Relaxed surfaces of NiSb2O6 (P42/mnm)

Miller indices refer to the conventional cell with roughly a = 4.7 Å, c = 9.2 Å. A slab's termination, or an adsorbate's site, needn't be the most stable one. Unless it was free, the lattice is the bulk crystal's, which may come from another functional.

A (110) slab (16 Ni, 96 O and 32 Sb atoms), relaxed in r2SCAN+U:
144
Lattice="9.2558 0 0 0 13.1838 0 0 0 26.7776" pbc="T T F"
O 4.628 3.297 7.036
O 4.628 9.889 7.036
O 1.577 3.298 7.086
O 7.679 3.298 7.086
O 1.577 9.889 7.086
O 7.679 9.889 7.086
Sb 3.063 3.296 8.223
Sb 6.193 3.296 8.223
Sb 3.063 9.888 8.223
Sb 6.193 9.888 8.223
O 0 1.234 8.336
O 3.042 1.237 8.316
O 6.214 1.237 8.316
Ni 0 3.297 8.272
O 0 5.359 8.339
O 3.041 5.356 8.317
O 6.214 5.356 8.317
O 0 7.826 8.336
O 3.042 7.828 8.316
O 6.214 7.828 8.316
Ni 0 9.889 8.272
O 3.041 11.948 8.317
O 6.214 11.948 8.317
O 0 11.951 8.339
Ni 4.628 0 8.535
Ni 4.628 6.592 8.535
Sb 1.564 0 8.598
Sb 7.692 0 8.598
Sb 1.564 6.592 8.598
Sb 7.692 6.592 8.598
O 4.628 3.296 9.554
O 4.628 9.888 9.554
O 1.624 3.296 9.705
O 7.632 3.296 9.705
O 1.624 9.888 9.705
O 7.632 9.888 9.705
O 1.576 0.001 10.514
O 4.628 0 10.543
O 7.68 0.001 10.514
O 1.576 6.593 10.514
O 4.628 6.592 10.543
O 7.68 6.593 10.514
Ni 4.628 3.296 11.602
Ni 4.628 9.888 11.602
O 0 2.036 11.722
O 3.049 1.979 11.727
O 6.207 1.979 11.727
Sb 1.556 3.296 11.656
Sb 7.7 3.296 11.656
O 0 4.556 11.722
O 3.049 4.614 11.726
O 6.207 4.614 11.726
O 0 8.628 11.722
O 3.049 8.571 11.727
O 6.207 8.571 11.727
Sb 1.556 9.888 11.656
Sb 7.7 9.888 11.656
O 0 11.148 11.722
O 3.049 11.206 11.726
O 6.207 11.206 11.726
Ni 0 0 11.847
Sb 3.088 0 11.833
Sb 6.168 0 11.833
Ni 0 6.592 11.847
Sb 3.088 6.592 11.833
Sb 6.168 6.592 11.833
O 1.594 0 13.109
O 4.628 0 13.078
O 7.662 0 13.109
O 1.594 6.592 13.109
O 4.628 6.592 13.078
O 7.662 6.592 13.109
O 1.594 3.296 13.669
O 4.628 3.296 13.699
O 7.662 3.296 13.669
O 1.594 9.888 13.669
O 4.628 9.888 13.699
O 7.662 9.888 13.669
Ni 0 3.296 14.931
Sb 3.088 3.296 14.944
Sb 6.168 3.296 14.944
Ni 0 9.888 14.931
Sb 3.088 9.888 14.944
Sb 6.168 9.888 14.944
Sb 1.556 0 15.121
Sb 7.7 0 15.121
O 0 1.26 15.055
O 3.049 1.317 15.05
O 6.206 1.317 15.05
O 0 5.332 15.056
O 3.049 5.274 15.051
O 6.207 5.274 15.051
Sb 1.556 6.592 15.121
Sb 7.7 6.592 15.121
O 0 7.852 15.055
O 3.049 7.909 15.05
O 6.206 7.909 15.05
O 0 11.923 15.056
O 3.049 11.866 15.051
O 6.207 11.866 15.051
Ni 4.628 0 15.176
Ni 4.628 6.592 15.176
O 4.628 3.295 16.235
O 4.628 9.887 16.235
O 1.576 3.294 16.263
O 7.68 3.294 16.263
O 1.576 9.886 16.263
O 7.68 9.886 16.263
O 1.624 0.002 17.073
O 7.632 0.002 17.073
O 1.624 6.594 17.073
O 7.632 6.594 17.073
O 4.628 0 17.224
O 4.628 6.592 17.224
Sb 1.564 3.295 18.18
Ni 4.628 3.295 18.243
Sb 7.692 3.295 18.18
Sb 1.564 9.887 18.18
Ni 4.628 9.887 18.243
Sb 7.692 9.887 18.18
O 0 2.062 18.444
O 0 4.529 18.439
O 0 8.654 18.444
O 0 11.121 18.439
Ni 0 0 18.505
O 3.041 2.059 18.463
O 6.215 2.059 18.463
O 3.042 4.531 18.46
O 6.214 4.531 18.46
Ni 0 6.592 18.505
O 3.041 8.651 18.463
O 6.215 8.651 18.463
O 3.042 11.123 18.46
O 6.214 11.123 18.46
Sb 3.063 -0.001 18.555
Sb 6.193 -0.001 18.555
Sb 3.063 6.591 18.555
Sb 6.193 6.591 18.555
O 1.578 6.589 19.692
O 4.628 6.589 19.742
O 7.678 6.589 19.692
O 1.578 13.181 19.692
O 4.628 13.181 19.742
O 7.678 13.181 19.692

A (100) slab (8 Ni, 48 O and 16 Sb atoms), relaxed in r2SCAN+U:
72
Lattice="4.6612 0 0 0 9.2558 0 0 0 32.4395" pbc="T T F"
O 4.016 1.626 6.989
O 4.016 7.629 6.989
O 3.806 4.628 7.093
Ni 4.648 0 7.996
Sb 4.542 3.066 8.058
Sb 4.542 6.19 8.058
O 0.978 4.628 8.792
O 1.021 1.618 8.908
O 1.021 7.638 8.908
O 3.252 0 9.513
O 3.275 3.063 9.534
O 3.275 6.192 9.534
Sb 2.314 1.547 10.388
Ni 2.282 4.628 10.398
Sb 2.314 7.709 10.388
O 1.411 0 11.261
O 1.36 3.038 11.295
O 1.36 6.217 11.295
O 3.7 1.585 11.815
O 3.7 7.67 11.815
O 3.729 4.628 11.852
Ni 4.636 0 12.724
Sb 4.633 3.076 12.723
Sb 4.633 6.18 12.723
O 0.905 1.589 13.637
O 0.868 4.628 13.603
O 0.905 7.667 13.637
O 3.234 3.039 14.14
O 3.234 6.217 14.14
O 3.198 0 14.173
Sb 2.305 1.552 15.054
Ni 2.304 4.628 15.054
Sb 2.305 7.704 15.054
O 1.411 0 15.936
O 1.375 3.039 15.97
O 1.375 6.216 15.97
O 3.706 1.588 16.469
O 3.742 4.628 16.503
O 3.706 7.667 16.469
Ni 4.635 0 17.385
Sb 4.635 3.076 17.385
Sb 4.635 6.18 17.385
O 0.903 1.589 18.3
O 0.867 4.628 18.266
O 0.903 7.667 18.3
O 3.199 0 18.836
O 3.235 3.039 18.802
O 3.235 6.217 18.802
Sb 2.303 1.552 19.716
Ni 2.305 4.628 19.716
Sb 2.303 7.704 19.716
O 1.399 0 20.587
O 1.369 3.042 20.624
O 1.369 6.213 20.624
O 3.691 1.589 21.144
O 3.691 7.666 21.144
O 3.741 4.628 21.178
Ni 4.613 0 22.042
Sb 4.645 3.081 22.052
Sb 4.645 6.175 22.052
O 0.944 1.565 22.905
O 0.922 4.628 22.927
O 0.944 7.691 22.905
O 3.352 3.01 23.531
O 3.352 6.246 23.531
O 3.308 0 23.647
Sb 2.212 1.562 24.381
Ni 2.317 4.628 24.443
Sb 2.212 7.694 24.381
O 1.475 0 25.346
O 1.685 3.002 25.45
O 1.685 6.254 25.45

A (101) slab (12 Ni, 72 O and 24 Sb atoms), relaxed in r2SCAN+U:
108
Lattice="9.3223 0 0 0 10.3632 0 0 0 26.7692" pbc="T T F"
O 2.839 5.502 6.998
O 7.5 5.502 6.998
O 1.16 8.977 7.161
O 5.821 8.977 7.161
Ni 2.119 7.308 7.405
Ni 6.781 7.308 7.405
O 3.114 2.792 8.319
O 7.775 2.792 8.319
O 3.646 7.933 8.546
O 8.307 7.933 8.546
O 0.863 1.07 8.602
O 5.524 1.07 8.602
Sb 2.365 4.579 8.563
Sb 7.027 4.579 8.563
Sb 0.125 9.658 8.582
Sb 4.786 9.658 8.582
O 1.183 6.21 8.749
O 5.844 6.21 8.75
O 3.199 0.004 9.57
O 7.86 0.004 9.57
Sb 2.269 1.771 9.783
Sb 6.93 1.771 9.783
O 1.318 3.56 9.927
O 5.98 3.56 9.927
O 3.615 5.217 9.897
O 8.276 5.217 9.897
Sb 4.556 6.94 10.019
Sb 9.217 6.94 10.019
O 0.85 8.685 10.113
O 5.511 8.685 10.113
O 3.675 2.355 11.132
O 8.336 2.355 11.132
O 1.379 0.865 11.334
O 6.04 0.865 11.334
Ni 4.611 4.18 11.33
Ni 9.272 4.18 11.33
O 3.177 7.553 11.262
O 7.838 7.553 11.262
Ni 2.3 9.397 11.291
Ni 6.961 9.397 11.291
O 0.847 6.016 11.49
O 5.508 6.016 11.49
O 3.738 10.04 12.52
O 8.399 10.04 12.52
Sb 4.623 1.464 12.626
Sb 9.284 1.463 12.626
O 3.166 4.835 12.651
O 7.827 4.835 12.651
Sb 2.26 6.615 12.74
Sb 6.921 6.615 12.74
O 1.365 8.383 12.845
O 6.026 8.383 12.845
O 0.888 3.19 12.85
O 5.549 3.19 12.85
O 3.219 2.113 13.92
O 7.88 2.113 13.92
O 3.695 7.284 13.925
O 8.356 7.284 13.925
Sb 4.591 9.051 14.029
Sb 9.252 9.051 14.029
O 0.835 0.468 14.119
O 5.496 0.468 14.119
Sb 2.292 3.84 14.144
Sb 6.953 3.84 14.144
O 1.408 5.626 14.25
O 6.069 5.626 14.25
O 3.178 9.65 15.279
O 7.839 9.65 15.279
Ni 2.28 1.123 15.439
Ni 6.942 1.123 15.439
O 3.709 4.438 15.436
O 8.37 4.438 15.436
Ni 4.631 6.27 15.479
Ni 9.292 6.27 15.479
O 0.847 8.113 15.508
O 5.508 8.113 15.508
O 1.345 2.948 15.637
O 6.006 2.948 15.637
O 3.18 6.981 16.656
O 7.842 6.981 16.656
O 3.649 1.743 16.842
O 8.31 1.743 16.842
Sb 2.225 8.726 16.751
Sb 6.887 8.726 16.751
O 1.284 0.086 16.872
O 5.945 0.086 16.872
Sb 4.599 3.532 16.987
Sb 9.26 3.532 16.987
O 0.869 5.299 17.199
O 5.53 5.299 17.199
O 3.514 9.456 18.02
O 8.175 9.456 18.02
Sb 0.035 0.724 18.206
Sb 4.696 0.724 18.206
O 3.193 4.233 18.167
O 7.854 4.233 18.167
Sb 2.455 6.008 18.188
Sb 7.117 6.008 18.188
O 1.316 7.733 18.224
O 5.977 7.733 18.224
O 0.784 2.511 18.451
O 5.445 2.511 18.451
Ni 4.45 8.358 19.364
Ni 9.111 8.358 19.364
O 3.491 6.689 19.608
O 8.152 6.689 19.608
O 0.508 10.164 19.771
O 5.17 10.164 19.771

A (210) slab (12 Ni, 72 O and 24 Sb atoms, net moment 0.2 μB), relaxed in r2SCAN+U with the first 48 atoms held:
108
Lattice="9.2558 0 0 0 10.4227 0 0 0 27.3955" pbc="T T F"
O 1.589 5.841 11.309
O 7.667 5.841 11.309
O 4.628 5.857 11.357
Sb 1.552 9.38 11.505
Ni 4.628 9.38 11.505
Sb 7.704 9.38 11.505
O 1.589 2.497 11.7
O 4.628 2.481 11.653
O 7.667 2.497 11.7
O 3.039 8.142 11.917
O 6.216 8.142 11.917
O 0 8.19 11.901
Ni 0 6.254 12.547
Sb 3.076 6.254 12.547
Sb 6.18 6.254 12.547
O 0 4.317 13.193
O 3.039 4.365 13.177
O 6.216 4.365 13.177
O 1.589 10.01 13.394
O 4.628 10.026 13.441
O 7.667 10.01 13.394
Sb 1.552 3.127 13.589
Ni 4.628 3.127 13.589
Sb 7.704 3.127 13.589
O 4.628 6.65 13.737
O 1.589 6.666 13.785
O 7.667 6.666 13.785
O 0 1.937 13.986
O 3.039 1.889 14.002
O 6.216 1.889 14.002
Ni 0 0 14.632
Sb 3.076 0 14.632
Sb 6.18 0 14.632
O 0 8.486 15.277
O 3.039 8.534 15.261
O 6.216 8.534 15.261
O 1.589 3.756 15.478
O 4.628 3.772 15.526
O 7.667 3.756 15.478
Sb 1.552 7.296 15.674
Ni 4.628 7.296 15.674
Sb 7.704 7.296 15.674
O 4.628 0.397 15.822
O 1.589 0.413 15.869
O 7.667 0.413 15.869
O 0 6.106 16.071
O 3.039 6.058 16.086
O 6.216 6.058 16.086
O 4.628 8.143 7.089
O 1.612 8.418 7.108
O 7.644 8.418 7.108
Sb 3.055 8.287 8.285
Sb 6.201 8.287 8.285
Ni 0 8.423 8.31
O 0 6.339 8.824
O 3.022 6.341 8.756
O 6.234 6.341 8.756
O 1.619 1.663 9.232
O 4.628 1.651 9.245
O 7.637 1.663 9.232
Ni 4.628 5.226 9.446
Sb 1.561 5.213 9.495
Sb 7.695 5.213 9.495
O 4.628 8.728 9.514
O 0 3.979 9.645
O 1.61 8.678 9.643
O 7.645 8.678 9.643
O 3.065 4.01 9.674
O 6.191 4.01 9.674
Ni 0 2.003 10.345
Sb 3.065 2.004 10.389
Sb 6.191 2.004 10.389
O 0 0.126 11.108
O 3.061 0.144 11.132
O 6.195 0.144 11.132
Ni 0 4.182 16.692
Sb 3.077 4.198 16.719
Sb 6.179 4.198 16.719
O 0 2.251 17.496
O 3.013 2.315 17.461
O 6.243 2.315 17.461
O 1.609 7.957 17.531
O 7.647 7.957 17.531
Sb 1.566 0.983 17.7
Sb 7.689 0.983 17.7
Ni 4.628 1.062 17.72
O 4.628 8.003 17.653
O 4.628 4.537 17.93
O 1.566 4.575 17.92
O 7.69 4.575 17.92
O 0 10.328 18.297
O 3.071 10.377 18.314
O 6.185 10.377 18.314
Ni 0 8.309 18.903
Sb 3.067 8.324 18.959
Sb 6.188 8.324 18.959
O 3.039 6.404 19.51
O 6.217 6.404 19.51
O 0 6.368 19.634
Sb 1.568 5.084 19.821
Sb 7.688 5.084 19.821
Ni 4.628 5.105 19.916
O 1.564 8.781 19.998
O 7.692 8.781 19.998
O 4.628 8.754 20.072
O 0 3.965 20.313
O 2.985 4.071 20.516
O 6.27 4.071 20.516
